Relaxed structures from a DFT study of these cases:
- an O vacancy with added 2 Cl near the interface of amorphous HfO2 on amorphous In2O3
- an O vacancy near the interface of amorphous HfO2 on amorphous In2O3

They can include metastable forms and reference structures, such as a clean host or a free molecule. Learned potentials proposed many of the starting structures, and made any amorphous part.

A periodic cell (Cl2Hf40In52O157), relaxed in r2SCAN:
251
Lattice="11 0 0 0 11 0 0 0 26.2338" pbc="T T T"
O 10.895 9.49 0.016
Hf 7.707 8.154 0.234
O 5.839 9.497 0.246
Hf 5.451 5.558 0.267
O 9.52 7.183 0.322
O 10.931 4.586 0.447
O 1.059 0.848 0.531
In 9.813 0.21 0.642
O 3.784 6.533 0.568
O 7.719 0.85 0.739
In 1.729 5.738 0.766
O 2.686 3.709 0.976
O 2.806 9.731 1.1
In 0.741 2.881 1.326
In 5.708 0.379 1.369
In 4.307 8.346 1.491
O 3.77 1.319 1.575
O 6.406 7.288 1.664
O 8.649 9.36 1.687
O 9.88 1.99 1.854
In 10.699 8.378 1.924
In 7.915 2.899 2.016
O 5.531 4.673 2.044
O 1.524 7.398 2.166
In 2.115 0.188 2.43
O 6.082 2.067 2.607
In 4.168 3.13 2.667
O 1.028 4.894 2.87
O 8.217 4.781 2.965
O 0.173 10.253 3.055
O 1.355 2.012 3.227
O 5.562 10.197 3.189
In 7.408 9.201 3.317
In 6.451 5.965 3.426
O 4.224 7.553 3.478
In 10.112 5.368 3.559
O 10.041 7.487 3.759
In 10.27 1.474 3.876
In 2.331 6.534 3.876
O 8.226 2.051 4.075
O 3.489 4.57 4.152
In 6.301 1.006 4.539
O 7.153 7.586 4.485
O 2.654 10.591 4.464
O 4.321 2.06 4.619
In 1.561 3.666 4.599
O 10.418 3.479 4.671
In 4.205 9.1 4.918
O 7.831 10.475 4.898
In 0.776 9.652 5.029
O 6.408 5.032 5.388
O 2.216 8.115 5.416
In 8.269 3.626 5.496
O 10.649 0.5 5.649
O 1.298 5.623 5.603
In 8.952 7.538 5.626
O 9.238 5.513 5.656
In 4.75 3.772 5.812
In 3.158 0.937 6.077
O 5.062 10.753 6.139
O 6.646 2.426 6.2
O 1.768 2.571 6.337
O 10.346 8.942 6.457
In 8.919 10.591 6.619
O 4.625 7.968 6.71
In 10.777 4.964 6.998
In 6.047 6.365 7.144
In 2.644 6.756 7.093
O 4.202 5.261 7.21
O 7.61 7.924 7.167
O 9.604 3.144 7.356
In 0.275 1.63 7.458
O 4.135 2.386 7.472
O 1.845 10.936 7.522
In 5.94 1.391 7.834
In 5.745 9.35 7.915
O 7.364 10.8 8.061
O 1.603 5.066 8.168
O 10.047 0.156 8.335
O 10.134 6.53 8.265
In 0.283 9.331 8.464
O 7.329 5.188 8.576
In 2.989 3.621 8.707
O 1.734 7.795 8.745
O 4.694 10.95 8.978
In 8.301 7.193 9.087
O 6.059 7.664 9.136
O 1.381 2.232 9.267
In 8.646 3.442 9.283
In 2.655 0.485 9.489
O 6.629 2.443 9.532
In 0.608 5.993 9.744
O 9.565 8.881 9.701
O 10.396 4.32 9.907
In 8.618 10.803 9.994
O 4.105 4.608 10.062
In 6.093 4.586 10.204
O 1.248 10.149 10.267
O 9.317 1.791 10.623
O 3.676 1.915 10.741
In 5.571 0.892 10.804
O 6.711 10.057 10.848
In 2.185 8.448 10.886
O 3.805 7.319 11.019
In 0.322 2.896 11.068
O 7.965 7.276 11.224
In 5.825 8.002 11.209
O 7.869 4.27 11.283
O 0.491 7.22 11.404
O 1.665 4.782 11.518
O 5.801 5.89 11.888
In 9.706 8.263 11.871
In 3.696 5.402 11.997
O 9.033 10.303 12.085
Cl 3.787 10.436 12.057
In 8.298 2.604 12.414
O 6.685 1.264 12.496
O 1.036 1.609 12.666
In 3.167 2.095 12.813
O 10.277 3.678 12.851
In 7.698 5.797 12.865
In 0.287 5.533 13.03
O 4.47 3.64 13.106
In 10.574 0.032 13.238
In 7.187 10.312 13.206
O 5.862 8.678 13.273
O 9.523 6.706 13.424
Cl 2.62 8.193 13.502
O 10.973 9.035 13.465
O 9.301 1.571 13.98
O 7.288 3.674 14.175
O 1.565 4.035 14.263
O 4.03 5.913 14.258
O 3.575 1.089 14.589
Hf 0.198 2.651 14.588
O 6.566 6.234 14.658
Hf 5.359 4.307 14.825
Hf 4.846 7.861 14.838
O 8.594 9.13 14.81
In 2.312 10.38 14.805
O 0.702 6.416 14.927
O 6.936 0.359 15.125
O 0.57 0.534 15.07
Hf 10.437 8.066 15.185
Hf 7.99 2.223 15.571
O 9.742 3.603 15.646
Hf 2.417 5.508 15.583
O 4.101 9.742 15.684
O 1.232 8.883 15.814
O 3.598 3.835 15.975
Hf 4.962 0.617 16.118
O 6.207 8.389 16.145
O 5.94 2.591 16.19
O 9.241 6.465 16.318
O 3.368 7.197 16.382
Hf 8.083 10.072 16.514
O 9.164 0.835 16.552
O 0.923 2.397 16.604
Hf 7.238 6.786 16.587
O 5.757 5.298 16.763
O 10.082 9.436 16.951
Hf 9.459 4.676 17.301
Hf 0.109 0.693 17.379
O 1.759 5.02 17.426
O 8.075 3.192 17.452
Hf 2.2 8.409 17.482
O 6.24 10.718 17.472
O 3.672 1.069 17.573
Hf 2.599 3.074 17.649
O 7.934 8.336 17.867
O 1.547 10.349 17.929
Hf 6.283 3.921 18.033
O 0.603 7.417 18.175
O 7.706 5.546 18.317
O 4.447 3.321 18.571
O 10.642 4.38 18.822
Hf 9.889 8.6 18.845
O 8.461 10.399 18.823
O 10.132 1.48 19.035
O 1.545 1.627 18.952
Hf 6.565 9.658 19.124
O 3.23 8.998 19.204
Hf 2.957 0.106 19.371
Hf 1.22 5.763 19.431
O 5.873 7.801 19.423
O 3.146 6.271 19.575
O 2.171 3.845 19.659
O 4.987 10.706 19.918
O 9.11 7.127 19.951
Hf 0.282 2.855 20.136
O 6.144 4.43 20.107
Hf 7.172 6.364 20.26
O 10.477 9.845 20.295
Hf 8.963 0.557 20.438
Hf 4.121 3.599 20.538
O 7.225 1.757 20.598
Hf 4.051 7.627 20.56
O 0.564 7.368 20.711
O 3.673 1.648 20.825
O 7.199 10.186 21.064
O 0.317 4.856 21.206
O 1.949 10.681 21.21
O 9.618 2.427 21.337
O 8.454 5.084 21.331
Hf 5.657 0.724 21.562
O 5.5 6.606 21.574
Hf 7.47 3.438 21.844
Hf 0.869 9.047 21.774
Hf 9.927 6.484 21.871
O 1.112 2.408 22.005
O 3.235 4.686 21.971
O 7.826 7.551 22.009
O 2.818 7.992 22.11
O 5.402 2.797 22.169
O 9.335 0.076 22.392
O 10.03 8.477 22.676
O 4.277 10.852 22.724
Hf 2.513 1.012 22.807
Hf 8.063 9.512 22.891
Hf 1.35 4.394 23.036
O 6.496 4.728 23.226
Hf 10.265 1.722 23.286
O 0.623 6.383 23.266
Hf 6.568 6.743 23.433
O 6.798 0.273 23.504
O 8.256 2.724 23.509
Hf 4.464 4.369 23.615
O 6.185 8.775 23.664
O 0.847 0.51 23.807
O 3.01 2.787 23.802
O 9.16 6.248 23.923
O 1.171 8.954 23.863
O 10.796 3.584 24.034
O 4.648 6.38 24.12
Hf 2.647 7.255 24.088
O 2.552 5.186 24.469
Hf 5.048 10.259 24.55
Hf 10.476 7.826 24.729
O 8.588 8.989 24.818
O 3.166 0.417 24.852
O 3.531 8.893 24.935
O 9.384 1.058 25.016
Hf 7.456 1.721 25.096
In 9.399 4.675 25.295
O 4.969 3.876 25.526
O 6.931 6.523 25.486
Hf 1.791 10.098 25.54
O 5.495 1.125 25.553
O 1.26 7.285 25.651
In 3.545 2.247 25.862
O 7.871 3.52 26.153

A periodic cell (Cl2Hf40In52O157, charge +1, net moment 1 μB), relaxed in r2SCAN:
251
Lattice="11 0 0 0 11 0 0 0 26.2338" pbc="T T T"
O 10.915 9.494 0.005
Hf 5.421 5.586 0.225
Hf 7.712 8.173 0.234
O 5.864 9.515 0.218
O 9.533 7.2 0.327
O 10.93 4.598 0.442
O 1.074 0.855 0.508
O 3.763 6.577 0.542
In 9.821 0.206 0.643
O 7.728 0.855 0.731
In 1.716 5.76 0.817
O 2.685 3.73 0.953
O 2.825 9.757 1.091
In 5.71 0.398 1.345
In 0.748 2.882 1.292
O 3.774 1.342 1.547
In 4.315 8.369 1.504
O 6.395 7.344 1.675
O 8.656 9.376 1.687
O 9.889 1.999 1.831
In 10.697 8.4 1.93
In 7.925 2.909 2
O 5.508 4.712 2.011
O 1.53 7.445 2.185
In 2.126 0.208 2.423
O 6.08 2.095 2.582
In 4.164 3.154 2.643
O 1.023 4.936 2.866
O 8.201 4.785 2.979
O 0.169 10.286 3.043
O 1.359 2.037 3.205
O 5.547 10.211 3.16
In 7.388 9.203 3.303
In 6.429 5.984 3.409
O 4.218 7.568 3.492
In 10.1 5.397 3.553
O 10.031 7.514 3.765
In 10.276 1.488 3.854
In 2.323 6.56 3.892
O 8.229 2.049 4.048
O 3.478 4.587 4.137
In 6.291 1.023 4.505
O 7.138 7.595 4.486
O 2.639 10.605 4.459
O 4.31 2.071 4.595
O 10.408 3.499 4.646
In 1.55 3.688 4.585
In 4.188 9.119 4.924
O 7.797 10.479 4.893
In 0.755 9.668 5.022
O 6.39 5.048 5.37
O 2.197 8.14 5.432
In 8.261 3.646 5.452
O 10.632 0.518 5.636
O 1.288 5.64 5.603
In 8.928 7.56 5.629
O 9.224 5.534 5.653
In 4.734 3.788 5.787
In 3.139 0.959 6.063
O 5.045 10.773 6.135
O 6.641 2.444 6.161
O 1.752 2.591 6.326
O 10.321 8.964 6.457
In 8.895 10.618 6.603
O 4.603 7.985 6.718
In 10.759 4.997 6.996
In 6.03 6.38 7.108
In 2.628 6.78 7.099
O 4.182 5.277 7.192
O 7.574 7.941 7.174
O 9.593 3.171 7.346
In 0.251 1.65 7.438
O 4.122 2.411 7.449
O 1.82 10.952 7.519
In 5.926 1.401 7.779
In 5.72 9.369 7.919
O 7.344 10.815 8.061
O 1.578 5.107 8.172
O 10.024 0.174 8.325
O 10.112 6.567 8.271
In 0.251 9.352 8.464
O 7.307 5.231 8.56
In 2.969 3.651 8.673
O 1.722 7.828 8.773
O 4.665 10.989 8.957
In 8.267 7.221 9.089
O 1.356 2.26 9.242
O 6.018 7.709 9.172
In 8.627 3.47 9.262
In 2.622 0.509 9.473
O 6.603 2.484 9.475
O 9.539 8.905 9.726
In 0.576 6.027 9.751
O 10.367 4.349 9.918
O 4.07 4.664 10.03
In 8.6 10.824 9.985
In 6.062 4.615 10.165
O 1.205 10.191 10.289
O 9.297 1.802 10.612
In 5.532 0.982 10.733
O 3.627 1.96 10.723
O 6.67 10.128 10.85
In 2.145 8.486 10.888
In 0.316 2.905 11.041
O 7.93 7.296 11.232
O 3.75 7.374 11.188
In 5.793 8.014 11.24
O 7.841 4.282 11.251
O 0.454 7.259 11.43
O 1.639 4.802 11.495
O 5.772 5.895 11.861
In 9.649 8.268 11.901
In 3.671 5.395 11.992
Cl 3.807 10.461 12.031
O 8.967 10.321 12.123
In 8.306 2.633 12.395
O 6.597 1.396 12.459
O 1.034 1.603 12.649
In 3.172 2.097 12.806
O 10.279 3.662 12.838
In 7.668 5.79 12.834
In 0.264 5.518 12.992
O 4.447 3.668 13.095
In 7.022 10.435 13.065
In 10.601 0.036 13.178
O 5.871 8.71 13.309
O 9.495 6.654 13.437
Cl 2.479 8.348 13.585
O 10.72 9.037 13.619
O 9.325 1.568 13.949
O 7.317 3.699 14.165
O 1.568 4.006 14.248
O 3.99 5.947 14.255
O 3.618 1.139 14.592
Hf 0.205 2.625 14.582
O 6.54 6.28 14.596
Hf 5.377 4.326 14.803
O 0.72 6.4 14.862
Hf 4.819 7.849 14.859
In 2.361 10.452 14.935
O 0.588 0.484 15.049
O 7.057 0.281 15.072
Hf 10.354 7.898 15.244
O 8.35 8.547 15.265
Hf 8.033 2.219 15.541
Hf 2.395 5.477 15.565
O 4.178 9.778 15.621
O 9.755 3.564 15.654
O 1.233 8.787 15.929
O 3.625 3.85 15.978
Hf 5.012 0.634 16.1
O 5.973 2.557 16.122
O 9.391 6.368 16.41
O 3.246 7.223 16.353
O 9.25 0.83 16.513
Hf 7.319 6.847 16.486
O 5.862 8.115 16.464
O 0.963 2.342 16.586
Hf 8.153 10.093 16.556
O 5.843 5.256 16.682
O 10.202 9.455 16.935
Hf 9.464 4.602 17.348
Hf 0.166 0.649 17.392
O 1.702 4.98 17.392
O 6.3 10.676 17.403
O 3.708 1.052 17.535
O 8.072 3.117 17.462
Hf 2.62 3.08 17.631
Hf 2.298 8.275 17.731
O 7.954 8.332 17.9
O 1.65 10.27 17.894
Hf 6.305 3.916 17.998
O 0.567 7.397 18.222
O 7.722 5.54 18.274
O 4.472 3.3 18.556
Hf 9.89 8.567 18.849
O 8.482 10.415 18.778
O 1.6 1.609 18.937
O 10.648 4.327 18.863
O 10.193 1.438 19.032
Hf 6.575 9.652 19.109
O 3.027 6.513 19.325
O 3.36 9.052 19.312
Hf 3.031 0.124 19.379
Hf 1.173 5.734 19.448
O 5.895 7.826 19.531
O 2.217 3.873 19.639
O 5.077 10.832 19.841
O 9.165 7.073 19.945
Hf 0.33 2.816 20.148
O 6.171 4.421 20.072
Hf 7.206 6.343 20.233
O 10.487 9.809 20.283
Hf 8.989 0.548 20.431
Hf 4.168 3.56 20.531
O 7.273 1.756 20.602
Hf 4.072 7.552 20.607
O 3.674 1.637 20.843
O 0.603 7.341 20.762
O 7.237 10.178 21.034
O 0.338 4.831 21.216
O 1.963 10.669 21.197
O 9.662 2.402 21.323
O 8.471 5.075 21.334
Hf 5.71 0.72 21.566
O 5.521 6.516 21.586
Hf 7.504 3.429 21.848
Hf 0.888 9.04 21.79
O 3.281 4.725 21.901
Hf 9.941 6.474 21.896
O 1.148 2.395 22.003
O 7.848 7.545 21.983
O 5.437 2.79 22.147
O 2.849 7.956 22.133
O 9.366 0.059 22.376
O 10.048 8.468 22.683
O 4.309 10.825 22.688
Hf 2.549 0.996 22.795
Hf 8.084 9.499 22.881
Hf 1.374 4.381 23.033
O 6.538 4.7 23.249
Hf 10.293 1.699 23.286
O 0.595 6.346 23.304
Hf 6.641 6.716 23.443
O 6.825 0.26 23.476
O 8.299 2.705 23.497
Hf 4.494 4.386 23.586
O 6.209 8.754 23.641
O 0.876 0.487 23.794
O 3.04 2.799 23.757
O 9.116 6.246 23.919
O 1.195 8.933 23.871
O 10.829 3.565 24.033
Hf 2.677 7.254 24.132
O 4.708 6.373 24.156
O 2.602 5.188 24.422
Hf 5.076 10.248 24.533
Hf 10.489 7.823 24.746
O 3.195 0.427 24.823
O 8.599 8.987 24.81
O 3.553 8.906 24.937
O 9.404 1.035 25.006
Hf 7.48 1.719 25.091
In 9.416 4.665 25.277
O 5.516 1.13 25.52
O 4.975 3.884 25.502
O 6.953 6.526 25.508
Hf 1.807 10.12 25.531
O 1.269 7.266 25.66
In 3.563 2.263 25.836
O 7.894 3.507 26.133

A periodic cell (Cl2Hf40In52O157, charge +1, net moment 1 μB), relaxed in r2SCAN:
251
Lattice="11 0 0 0 11 0 0 0 26.2338" pbc="T T T"
O 10.92 9.502 0.005
Hf 5.426 5.593 0.223
Hf 7.721 8.182 0.229
O 5.876 9.522 0.217
O 9.542 7.209 0.322
O 10.94 4.605 0.433
O 1.081 0.864 0.513
O 3.77 6.585 0.548
In 9.831 0.217 0.643
O 7.736 0.865 0.734
In 1.723 5.764 0.806
O 2.692 3.735 0.963
O 2.827 9.756 1.098
In 5.718 0.404 1.344
In 0.752 2.894 1.298
In 4.328 8.378 1.506
O 3.779 1.343 1.552
O 6.407 7.359 1.682
O 8.659 9.382 1.686
O 9.894 2.01 1.832
In 10.695 8.403 1.925
In 7.927 2.912 1.997
O 5.511 4.721 2.012
O 1.521 7.44 2.183
In 2.127 0.213 2.424
O 6.081 2.102 2.584
In 4.167 3.16 2.643
O 1.017 4.931 2.865
O 8.202 4.784 2.987
O 0.166 10.291 3.039
O 1.359 2.039 3.211
O 5.545 10.213 3.155
In 7.384 9.199 3.297
In 6.431 5.987 3.409
O 4.216 7.572 3.492
In 10.1 5.406 3.557
O 10.023 7.524 3.767
In 10.277 1.495 3.854
In 2.322 6.561 3.886
O 8.229 2.047 4.048
O 3.475 4.59 4.138
In 6.287 1.024 4.504
O 7.126 7.6 4.493
O 2.632 10.608 4.463
O 4.306 2.071 4.596
In 1.548 3.691 4.586
O 10.405 3.505 4.658
In 4.181 9.123 4.923
O 7.786 10.475 4.894
In 0.743 9.667 5.015
In 8.253 3.649 5.446
O 6.383 5.049 5.371
O 2.187 8.143 5.426
O 10.626 0.52 5.636
O 9.211 5.542 5.65
O 1.28 5.645 5.598
In 8.916 7.567 5.633
In 4.729 3.788 5.786
In 3.132 0.961 6.066
O 5.035 10.774 6.139
O 6.639 2.442 6.162
O 1.748 2.596 6.33
O 10.308 8.97 6.458
In 8.883 10.629 6.601
O 4.588 7.988 6.72
In 10.747 5 6.985
In 6.016 6.385 7.102
In 2.615 6.784 7.092
O 4.17 5.281 7.189
O 7.555 7.944 7.178
O 9.583 3.177 7.349
In 0.242 1.655 7.435
O 4.117 2.419 7.448
O 1.81 10.959 7.526
In 5.918 1.407 7.784
In 5.701 9.375 7.922
O 7.331 10.817 8.066
O 1.562 5.11 8.165
O 10.008 0.184 8.324
O 10.091 6.565 8.268
In 0.236 9.361 8.457
O 7.292 5.238 8.562
In 2.957 3.659 8.663
O 1.707 7.832 8.768
O 4.651 0.004 8.959
In 8.245 7.226 9.09
O 1.347 2.268 9.239
O 5.994 7.72 9.182
In 8.615 3.477 9.262
In 2.605 0.515 9.486
O 6.59 2.491 9.481
In 0.559 6.028 9.74
O 9.518 8.91 9.718
O 10.349 4.357 9.933
O 4.056 4.671 10.027
In 8.578 10.832 9.983
In 6.048 4.623 10.165
O 1.173 10.193 10.282
O 9.281 1.808 10.613
In 5.508 0.994 10.743
O 3.606 1.965 10.746
In 2.12 8.489 10.875
O 6.641 10.133 10.862
In 0.306 2.903 11.036
O 7.907 7.312 11.239
O 3.719 7.38 11.224
O 7.825 4.291 11.257
In 5.765 8.032 11.25
O 0.442 7.256 11.423
O 1.633 4.797 11.485
O 5.757 5.911 11.854
In 9.636 8.277 11.881
In 3.662 5.386 11.996
Cl 3.753 10.442 11.988
O 8.942 10.33 12.117
In 8.288 2.638 12.396
O 6.581 1.403 12.464
O 1.022 1.597 12.633
In 3.145 2.124 12.831
O 10.27 3.663 12.84
In 7.652 5.801 12.83
In 0.259 5.514 12.97
O 4.464 3.659 13.085
In 7.006 10.444 13.073
In 10.582 0.042 13.163
O 5.808 8.747 13.336
O 9.491 6.654 13.429
Cl 2.489 8.351 13.619
O 10.717 9.037 13.574
O 9.301 1.57 13.946
O 7.311 3.7 14.176
O 1.598 3.959 14.217
O 3.987 5.923 14.242
O 3.683 1.079 14.562
Hf 0.185 2.632 14.574
O 6.527 6.298 14.589
Hf 5.374 4.306 14.809
O 0.722 6.361 14.845
Hf 4.809 7.815 14.875
In 2.338 10.491 14.925
O 0.568 0.519 15.026
O 7.04 0.262 15.084
Hf 10.35 7.88 15.2
O 8.361 8.543 15.25
Hf 8.022 2.216 15.551
Hf 2.397 5.442 15.56
O 9.749 3.568 15.661
O 1.187 8.815 15.818
O 4.027 9.733 15.839
O 3.628 3.819 15.965
Hf 5.012 0.606 16.14
O 5.971 2.541 16.137
O 3.277 7.156 16.344
O 9.41 6.374 16.417
O 5.89 8.145 16.441
O 9.243 0.828 16.508
Hf 7.334 6.856 16.483
O 0.967 2.361 16.583
Hf 8.168 10.079 16.559
O 5.86 5.26 16.67
O 10.217 9.446 16.931
Hf 0.157 0.688 17.393
Hf 9.469 4.606 17.361
O 1.751 4.984 17.412
O 6.322 10.681 17.428
O 8.075 3.118 17.47
O 3.746 1.098 17.575
Hf 2.345 8.406 17.558
Hf 2.635 3.063 17.653
O 1.69 10.358 17.79
O 7.978 8.333 17.892
Hf 6.316 3.932 18.005
O 0.707 7.456 18.21
O 7.732 5.549 18.273
O 4.477 3.359 18.552
Hf 9.957 8.563 18.846
O 8.521 10.405 18.779
O 1.586 1.596 18.944
O 10.678 4.36 18.857
O 10.176 1.483 19.023
Hf 6.612 9.639 19.119
O 3.283 9 19.275
Hf 3.023 0.11 19.386
Hf 1.258 5.753 19.437
O 3.183 6.291 19.533
O 5.913 7.819 19.515
O 2.212 3.833 19.65
O 9.181 7.088 19.934
O 5.055 10.749 19.866
O 6.196 4.429 20.081
Hf 0.332 2.841 20.15
Hf 7.224 6.35 20.239
O 10.543 9.829 20.258
Hf 8.997 0.562 20.424
Hf 4.172 3.601 20.529
O 7.274 1.757 20.59
Hf 4.104 7.569 20.622
O 0.616 7.353 20.733
O 3.712 1.647 20.807
O 7.255 10.188 21.03
O 0.368 4.848 21.211
O 1.992 10.675 21.2
O 9.662 2.418 21.327
O 8.491 5.081 21.334
Hf 5.704 0.726 21.55
O 5.547 6.532 21.602
Hf 7.513 3.434 21.843
Hf 0.917 9.038 21.784
O 3.277 4.691 21.947
Hf 9.966 6.478 21.881
O 1.153 2.398 22.006
O 7.866 7.554 21.98
O 5.444 2.799 22.145
O 2.859 7.964 22.144
O 9.383 0.063 22.363
O 10.069 8.475 22.668
O 4.315 10.844 22.695
Hf 2.554 1.009 22.806
Hf 8.097 9.507 22.876
Hf 1.386 4.39 23.041
Hf 10.299 1.706 23.285
O 6.553 4.702 23.252
O 0.611 6.359 23.299
Hf 6.663 6.718 23.446
O 6.833 0.264 23.469
O 8.303 2.706 23.494
Hf 4.508 4.379 23.599
O 6.222 8.756 23.641
O 0.885 0.495 23.798
O 3.046 2.795 23.783
O 9.128 6.256 23.912
O 1.207 8.942 23.87
O 10.83 3.571 24.03
Hf 2.691 7.258 24.136
O 4.725 6.367 24.168
O 2.605 5.193 24.443
Hf 5.086 10.254 24.531
Hf 10.5 7.832 24.737
O 3.203 0.423 24.831
O 8.612 8.992 24.802
O 3.568 8.907 24.942
O 9.408 1.033 25.001
Hf 7.487 1.722 25.087
In 9.42 4.674 25.273
O 5.524 1.133 25.519
O 4.983 3.881 25.517
O 6.967 6.528 25.515
Hf 1.816 10.117 25.535
O 1.279 7.282 25.66
In 3.564 2.261 25.846
O 7.904 3.511 26.131

A periodic cell (Cl2Hf40In52O157, charge +1, net moment 1 μB), relaxed in r2SCAN:
251
Lattice="11 0 0 0 11 0 0 0 26.2338" pbc="T T T"
O 10.903 9.502 0.01
Hf 7.717 8.166 0.232
O 5.849 9.509 0.247
Hf 5.442 5.566 0.255
O 9.53 7.205 0.332
O 10.935 4.596 0.421
O 1.061 0.865 0.53
O 3.782 6.545 0.577
In 9.825 0.223 0.654
O 7.725 0.867 0.748
In 1.724 5.749 0.757
O 2.688 3.721 0.977
O 2.804 9.739 1.103
In 0.739 2.9 1.316
In 5.71 0.393 1.365
In 4.312 8.362 1.484
O 3.771 1.33 1.571
O 6.413 7.327 1.687
O 8.64 9.38 1.691
O 9.878 2.019 1.857
In 10.679 8.392 1.919
In 7.907 2.908 2.008
O 5.53 4.69 2.039
O 1.496 7.407 2.158
In 2.108 0.206 2.421
O 6.075 2.082 2.615
In 4.164 3.145 2.653
O 0.997 4.903 2.86
O 8.197 4.773 3.007
O 0.148 10.284 3.032
O 1.347 2.031 3.231
O 5.54 10.215 3.193
In 7.377 9.194 3.302
In 6.43 5.98 3.429
O 4.202 7.569 3.478
In 10.092 5.408 3.564
O 10.011 7.529 3.778
In 10.269 1.516 3.875
In 2.314 6.553 3.856
O 8.22 2.051 4.085
O 3.482 4.577 4.144
In 6.282 1.01 4.536
O 7.106 7.602 4.506
O 2.618 10.61 4.463
O 4.302 2.052 4.62
In 1.554 3.689 4.583
O 10.411 3.517 4.715
In 4.167 9.118 4.909
O 7.776 10.464 4.912
In 0.718 9.665 4.995
O 6.363 5.039 5.401
O 2.165 8.15 5.399
In 8.226 3.646 5.473
O 10.636 0.535 5.646
O 9.173 5.546 5.636
O 1.277 5.657 5.571
In 8.893 7.573 5.649
In 4.729 3.759 5.801
In 3.12 0.951 6.073
O 6.626 2.417 6.214
O 5.008 10.738 6.178
O 1.767 2.637 6.361
O 10.279 8.992 6.452
In 8.874 10.671 6.607
O 4.554 7.95 6.708
In 10.732 4.975 6.925
In 5.98 6.357 7.145
In 2.586 6.806 7.064
O 4.129 5.241 7.213
O 7.514 7.913 7.196
O 9.567 3.176 7.371
In 0.252 1.682 7.454
O 4.112 2.376 7.488
O 1.804 10.992 7.529
In 5.909 1.396 7.867
In 5.672 9.36 7.909
O 1.531 5.134 8.128
O 7.317 10.799 8.084
O 10.061 6.531 8.21
O 9.992 0.226 8.324
In 0.226 9.401 8.422
In 2.954 3.719 8.589
O 7.262 5.206 8.609
O 1.678 7.853 8.74
In 8.258 7.198 9.075
O 4.647 10.953 9.051
O 5.926 7.681 9.165
O 1.388 2.317 9.266
In 8.606 3.463 9.294
In 2.619 0.56 9.486
O 6.583 2.451 9.572
In 0.519 6.019 9.692
O 9.506 8.909 9.671
O 10.329 4.358 9.962
In 8.584 10.838 9.993
O 4.039 4.587 10.08
In 6.037 4.583 10.232
O 1.149 10.254 10.218
O 9.28 1.822 10.631
In 5.531 0.904 10.873
O 3.642 1.797 10.915
In 2.008 8.535 10.857
O 6.657 10.079 10.902
O 3.745 7.453 10.985
In 0.31 2.93 11.073
O 7.941 7.276 11.213
In 5.864 8.052 11.232
O 7.801 4.283 11.331
O 0.405 7.234 11.332
O 1.644 4.811 11.515
O 5.72 5.957 11.878
In 9.669 8.294 11.858
In 3.669 5.335 12.044
O 9.021 10.321 12.074
In 8.287 2.609 12.441
Cl 3.366 10.352 12.36
O 6.673 1.257 12.541
O 0.994 1.638 12.668
In 3.101 2.182 12.944
O 10.268 3.707 12.876
In 7.686 5.812 12.861
In 0.284 5.548 13.016
O 4.53 3.636 13.096
In 10.583 0.028 13.233
Cl 2.625 7.619 13.23
In 7.2 10.315 13.243
O 5.821 8.7 13.273
O 9.534 6.744 13.411
O 0.058 9.037 13.389
O 9.318 1.565 13.984
O 7.316 3.628 14.211
O 1.658 3.969 14.214
O 4.156 5.832 14.383
Hf 0.207 2.651 14.584
O 3.626 1.152 14.674
O 6.647 6.218 14.662
O 8.653 9.159 14.757
In 2.349 10.428 14.765
Hf 5.41 4.25 14.874
O 0.712 6.347 14.943
Hf 4.887 7.825 14.868
O 0.591 0.544 15.061
Hf 10.476 8.053 15.136
O 6.973 0.336 15.151
Hf 8.031 2.197 15.604
Hf 2.468 5.453 15.593
O 1.335 8.843 15.649
O 4.119 9.704 15.605
O 9.769 3.587 15.659
O 3.636 3.78 15.99
Hf 5.005 0.599 16.137
O 6.262 8.364 16.125
O 5.989 2.543 16.245
O 9.278 6.447 16.31
O 3.389 7.183 16.361
Hf 8.135 10.037 16.512
O 9.213 0.796 16.556
O 0.963 2.405 16.599
Hf 7.289 6.753 16.602
O 5.821 5.254 16.772
O 10.139 9.345 16.898
Hf 9.499 4.665 17.315
Hf 0.157 0.715 17.376
O 1.832 4.999 17.437
Hf 2.216 8.417 17.423
O 8.131 3.164 17.482
O 6.279 10.666 17.477
O 3.733 1.038 17.608
Hf 2.647 3.039 17.672
O 1.593 10.35 17.838
O 7.975 8.312 17.857
Hf 6.341 3.892 18.069
O 0.661 7.4 18.145
O 7.756 5.524 18.332
O 4.492 3.316 18.579
O 10.698 4.377 18.817
Hf 9.94 8.572 18.838
O 8.523 10.365 18.803
O 1.572 1.595 18.947
O 10.16 1.484 19.029
Hf 6.615 9.621 19.127
O 3.226 8.961 19.16
Hf 2.991 0.068 19.369
Hf 1.279 5.75 19.432
O 5.906 7.769 19.399
O 3.208 6.223 19.613
O 2.205 3.813 19.665
O 5.007 10.622 19.94
O 9.129 7.133 19.954
Hf 0.312 2.845 20.141
O 6.18 4.422 20.127
Hf 7.198 6.354 20.281
O 10.533 9.838 20.27
Hf 8.996 0.545 20.426
Hf 4.155 3.584 20.546
O 7.249 1.744 20.581
Hf 4.085 7.627 20.553
O 0.586 7.358 20.683
O 3.722 1.62 20.799
O 7.248 10.177 21.05
O 0.356 4.845 21.2
O 1.986 10.663 21.206
O 9.642 2.416 21.335
O 8.493 5.069 21.331
Hf 5.684 0.703 21.556
O 5.524 6.619 21.583
Hf 7.499 3.424 21.84
Hf 0.898 9.032 21.764
Hf 9.958 6.473 21.868
O 1.142 2.391 21.999
O 3.264 4.667 21.977
O 7.85 7.538 22.013
O 2.841 7.981 22.1
O 5.429 2.778 22.171
O 9.368 0.063 22.378
O 10.054 8.468 22.664
O 4.299 10.85 22.725
Hf 2.536 1 22.809
Hf 8.089 9.505 22.887
Hf 1.378 4.384 23.035
O 6.519 4.725 23.216
Hf 10.286 1.706 23.287
O 0.644 6.376 23.255
Hf 6.595 6.739 23.447
O 6.821 0.268 23.489
O 8.283 2.726 23.513
Hf 4.49 4.36 23.616
O 6.208 8.771 23.665
O 0.869 0.502 23.81
O 3.028 2.78 23.801
O 9.176 6.247 23.925
O 1.191 8.95 23.854
O 10.822 3.57 24.024
O 4.676 6.368 24.141
Hf 2.666 7.252 24.084
O 2.572 5.185 24.467
Hf 5.063 10.255 24.549
Hf 10.489 7.827 24.727
O 8.606 8.985 24.811
O 3.181 0.411 24.854
O 3.548 8.889 24.937
O 9.394 1.044 25.014
Hf 7.47 1.716 25.092
In 9.407 4.649 25.264
O 5.508 1.125 25.543
O 4.977 3.872 25.532
O 6.944 6.525 25.504
Hf 1.799 10.095 25.533
O 1.273 7.292 25.642
In 3.545 2.247 25.859
O 7.878 3.517 26.146
